Relaxed surfaces of BaAs4Ta10W12 (P4/mmm)

Miller indices refer to the conventional cell with roughly a = 4.6 Å, c = 23.1 Å. A slab's termination, or an adsorbate's site, needn't be the most stable one. Unless it was free, the lattice is the bulk crystal's, which may come from another functional.

A (001) slab (8 As, 2 Ba, 20 Ta and 24 W atoms), relaxed in r2SCAN+rVV10:
54
Lattice="6.5095 0 0 0 6.5095 0 0 0 38.9499" pbc="T T F"
Ba 0 0 8.134
As 1.631 1.631 10.254
As 4.879 1.631 10.254
As 1.631 4.879 10.254
As 4.879 4.879 10.254
Ta 3.255 3.255 11.547
Ta 3.255 0 11.566
Ta 0 3.255 11.566
Ta 0 0 11.659
W 1.633 1.633 13.138
W 4.876 1.633 13.138
W 1.633 4.876 13.138
W 4.876 4.876 13.138
Ta 0 0 14.725
Ta 3.255 0 14.716
Ta 0 3.255 14.716
Ta 3.255 3.255 14.718
W 1.628 1.628 16.347
W 4.882 1.628 16.347
W 1.628 4.882 16.347
W 4.882 4.882 16.347
W 0 0 17.861
W 3.255 0 17.857
W 0 3.255 17.857
W 3.255 3.255 17.856
Ta 1.627 1.627 19.475
Ta 4.882 1.627 19.475
Ta 1.627 4.882 19.475
Ta 4.882 4.882 19.475
W 0 0 21.094
W 3.255 0 21.093
W 0 3.255 21.093
W 3.255 3.255 21.089
W 1.627 1.627 22.603
W 4.883 1.627 22.603
W 1.627 4.883 22.603
W 4.883 4.883 22.603
Ta 0 0 24.231
Ta 3.255 0 24.234
Ta 0 3.255 24.234
Ta 3.255 3.255 24.225
W 1.621 1.621 25.812
W 4.888 1.621 25.812
W 1.621 4.888 25.812
W 4.888 4.888 25.812
Ta 3.255 3.255 27.291
Ta 0 0 27.402
Ta 3.255 0 27.384
Ta 0 3.255 27.384
As 1.624 1.624 28.695
As 4.886 1.624 28.695
As 1.624 4.886 28.695
As 4.886 4.886 28.695
Ba 3.255 3.255 30.816

A (001) slab with Ba beyond the crystal's formula (4 As, 2 Ba, 10 Ta and 12 W atoms), relaxed in r2SCAN+rVV10:
28
Lattice="4.6029 0 0 0 4.6029 0 0 0 38.9499" pbc="T T F"
Ba 0 0 8.041
As 2.301 0 10.254
As 0 2.301 10.254
Ta 0 0 11.623
Ta 2.301 2.301 11.569
W 2.301 0 13.143
W 0 2.301 13.143
Ta 0 0 14.727
Ta 2.301 2.301 14.718
W 2.301 0 16.348
W 0 2.301 16.348
W 0 0 17.862
W 2.301 2.301 17.859
Ta 2.301 0 19.475
Ta 0 2.301 19.475
W 0 0 21.088
W 2.301 2.301 21.091
W 2.301 0 22.602
W 0 2.301 22.602
Ta 0 0 24.223
Ta 2.301 2.301 24.232
W 2.301 0 25.806
W 0 2.301 25.806
Ta 0 0 27.327
Ta 2.301 2.301 27.38
As 2.301 0 28.696
As 0 2.301 28.696
Ba 0 0 30.909

A (001) slab with As2BaTa10W12 beyond the crystal's formula (14 As, 4 Ba, 40 Ta and 48 W atoms), relaxed in r2SCAN+rVV10:
106
Lattice="4.6029 0 0 0 9.2058 0 0 0 62.0997" pbc="T T F"
Ba 0 0 8.119
As 0 2.464 10.229
As 0 6.742 10.229
As 2.301 0 10.293
Ta 0 0 11.612
Ta 2.301 2.355 11.573
Ta 0 4.603 11.63
Ta 2.301 6.851 11.573
W 2.301 0 13.122
W 0 2.312 13.136
W 2.301 4.603 13.114
W 0 6.893 13.136
Ta 0 0 14.696
Ta 2.301 2.303 14.706
Ta 0 4.603 14.723
Ta 2.301 6.903 14.706
W 2.301 0 16.343
W 0 2.302 16.346
W 0 6.904 16.346
W 2.301 4.603 16.352
W 0 0 17.848
W 2.301 2.3 17.849
W 2.301 6.906 17.849
W 0 4.603 17.855
Ta 2.301 0 19.467
Ta 0 2.301 19.47
Ta 2.301 4.603 19.472
Ta 0 6.905 19.47
W 0 0 21.084
W 2.301 2.301 21.086
W 0 4.603 21.086
W 2.301 6.905 21.086
W 2.301 0 22.597
W 0 2.302 22.597
W 2.301 4.603 22.599
W 0 6.904 22.597
Ta 0 0 24.221
Ta 2.301 2.301 24.227
Ta 0 4.603 24.222
Ta 2.301 6.905 24.227
W 2.301 0 25.804
W 0 2.301 25.805
W 2.301 4.603 25.805
W 0 6.904 25.805
Ta 0 0 27.331
Ta 0 4.603 27.331
Ta 2.301 2.301 27.378
Ta 2.301 6.905 27.378
As 2.301 0 28.683
As 0 2.301 28.684
As 2.301 4.603 28.685
As 0 6.904 28.684
Ba 0 0 31.05
Ba 0 4.603 31.05
As 2.301 0 33.416
As 0 2.301 33.416
As 2.301 4.603 33.415
As 0 6.904 33.416
Ta 2.301 2.301 34.721
Ta 2.301 6.905 34.721
Ta 0 0 34.769
Ta 0 4.603 34.769
W 2.301 0 36.295
W 0 2.301 36.294
W 2.301 4.603 36.294
W 0 6.904 36.294
Ta 0 0 37.879
Ta 2.301 2.301 37.873
Ta 0 4.603 37.878
Ta 2.301 6.905 37.873
W 2.301 0 39.503
W 0 2.302 39.503
W 2.301 4.603 39.501
W 0 6.904 39.503
W 0 0 41.015
W 2.301 2.301 41.013
W 0 4.603 41.014
W 2.301 6.905 41.013
Ta 2.301 0 42.632
Ta 0 2.301 42.63
Ta 2.301 4.603 42.628
Ta 0 6.905 42.63
W 0 4.603 44.245
W 0 0 44.252
W 2.301 2.3 44.251
W 2.301 6.906 44.251
W 2.301 4.603 45.748
W 2.301 0 45.757
W 0 2.302 45.754
W 0 6.904 45.754
Ta 0 0 47.404
Ta 2.301 2.303 47.394
Ta 0 4.603 47.377
Ta 2.301 6.903 47.394
W 2.301 0 48.977
W 0 2.312 48.964
W 2.301 4.603 48.986
W 0 6.893 48.964
Ta 0 0 50.487
Ta 2.301 2.355 50.526
Ta 0 4.603 50.47
Ta 2.301 6.851 50.526
As 2.301 0 51.807
As 0 2.464 51.871
As 0 6.742 51.871
Ba 0 0 53.981

A (001) slab with As2Ba3Ta10W12 beyond the crystal's formula (14 As, 6 Ba, 40 Ta and 48 W atoms), relaxed in r2SCAN+rVV10:
108
Lattice="4.6029 0 0 0 9.2058 0 0 0 62.0997" pbc="T T F"
Ba 4.56 4.601 8.027
Ba 2.259 -0.001 8.753
As 4.56 2.072 10.13
As 4.56 7.134 10.13
As 2.259 4.603 10.229
Ta 2.259 2.325 11.604
Ta 4.56 4.603 11.553
Ta 2.259 6.881 11.604
Ta 4.56 0 11.7
W 2.259 0 13.133
W 4.56 2.305 13.13
W 2.259 4.603 13.111
W 4.56 6.901 13.13
Ta 4.56 0 14.731
Ta 2.259 2.305 14.707
Ta 4.56 4.603 14.694
Ta 2.259 6.901 14.707
W 4.56 2.303 16.345
W 2.259 4.603 16.342
W 4.56 6.902 16.345
W 2.259 0 16.361
W 4.56 4.603 17.848
W 4.56 0 17.858
W 2.259 2.304 17.851
W 2.259 6.902 17.851
Ta 2.259 0 19.476
Ta 4.56 2.302 19.469
Ta 2.259 4.603 19.469
Ta 4.56 6.903 19.469
W 4.56 0 21.086
W 2.259 2.302 21.087
W 4.56 4.603 21.084
W 2.259 6.903 21.087
W 2.259 0 22.599
W 4.56 2.301 22.597
W 2.259 4.603 22.597
W 4.56 6.905 22.597
Ta 4.56 0 24.221
Ta 2.259 2.302 24.226
Ta 4.56 4.603 24.22
Ta 2.259 6.904 24.226
W 2.259 0 25.806
W 4.56 2.302 25.806
W 2.259 4.603 25.805
W 4.56 6.905 25.806
Ta 4.56 0 27.332
Ta 4.56 4.603 27.33
Ta 2.259 2.302 27.378
Ta 2.259 6.905 27.378
As 2.259 0 28.685
As 4.56 2.302 28.685
As 2.259 4.603 28.684
As 4.56 6.905 28.685
Ba 4.56 0 31.05
Ba 4.56 4.603 31.05
As 2.259 0 33.414
As 4.56 2.302 33.414
As 2.259 4.603 33.416
As 4.56 6.905 33.415
Ta 2.259 2.302 34.721
Ta 2.259 6.905 34.721
Ta 4.56 0 34.768
Ta 4.56 4.603 34.769
W 2.259 0 36.294
W 4.56 2.302 36.294
W 2.259 4.603 36.295
W 4.56 6.905 36.294
Ta 4.56 0 37.878
Ta 2.259 2.302 37.874
Ta 4.56 4.603 37.88
Ta 2.259 6.904 37.874
W 2.259 0 39.501
W 4.56 2.301 39.502
W 2.259 4.603 39.503
W 4.56 6.905 39.502
W 4.56 0 41.013
W 2.259 2.302 41.013
W 4.56 4.603 41.016
W 2.259 6.903 41.013
Ta 2.259 0 42.624
Ta 4.56 2.302 42.63
Ta 2.259 4.603 42.631
Ta 4.56 6.903 42.63
W 4.56 0 44.242
W 2.259 2.304 44.249
W 2.259 6.902 44.249
W 4.56 4.603 44.251
W 2.259 0 45.738
W 4.56 2.303 45.755
W 2.259 4.603 45.757
W 4.56 6.902 45.755
Ta 4.56 0 47.369
Ta 2.259 2.305 47.392
Ta 4.56 4.603 47.405
Ta 2.259 6.901 47.392
W 2.259 0 48.967
W 4.56 2.305 48.97
W 2.259 4.603 48.988
W 4.56 6.901 48.97
Ta 4.56 0 50.4
Ta 2.259 2.325 50.496
Ta 4.56 4.603 50.547
Ta 2.259 6.881 50.496
As 2.259 4.603 51.871
As 4.56 2.072 51.969
As 4.56 7.134 51.97
Ba 2.259 -0.001 53.347
Ba 4.56 4.601 54.073
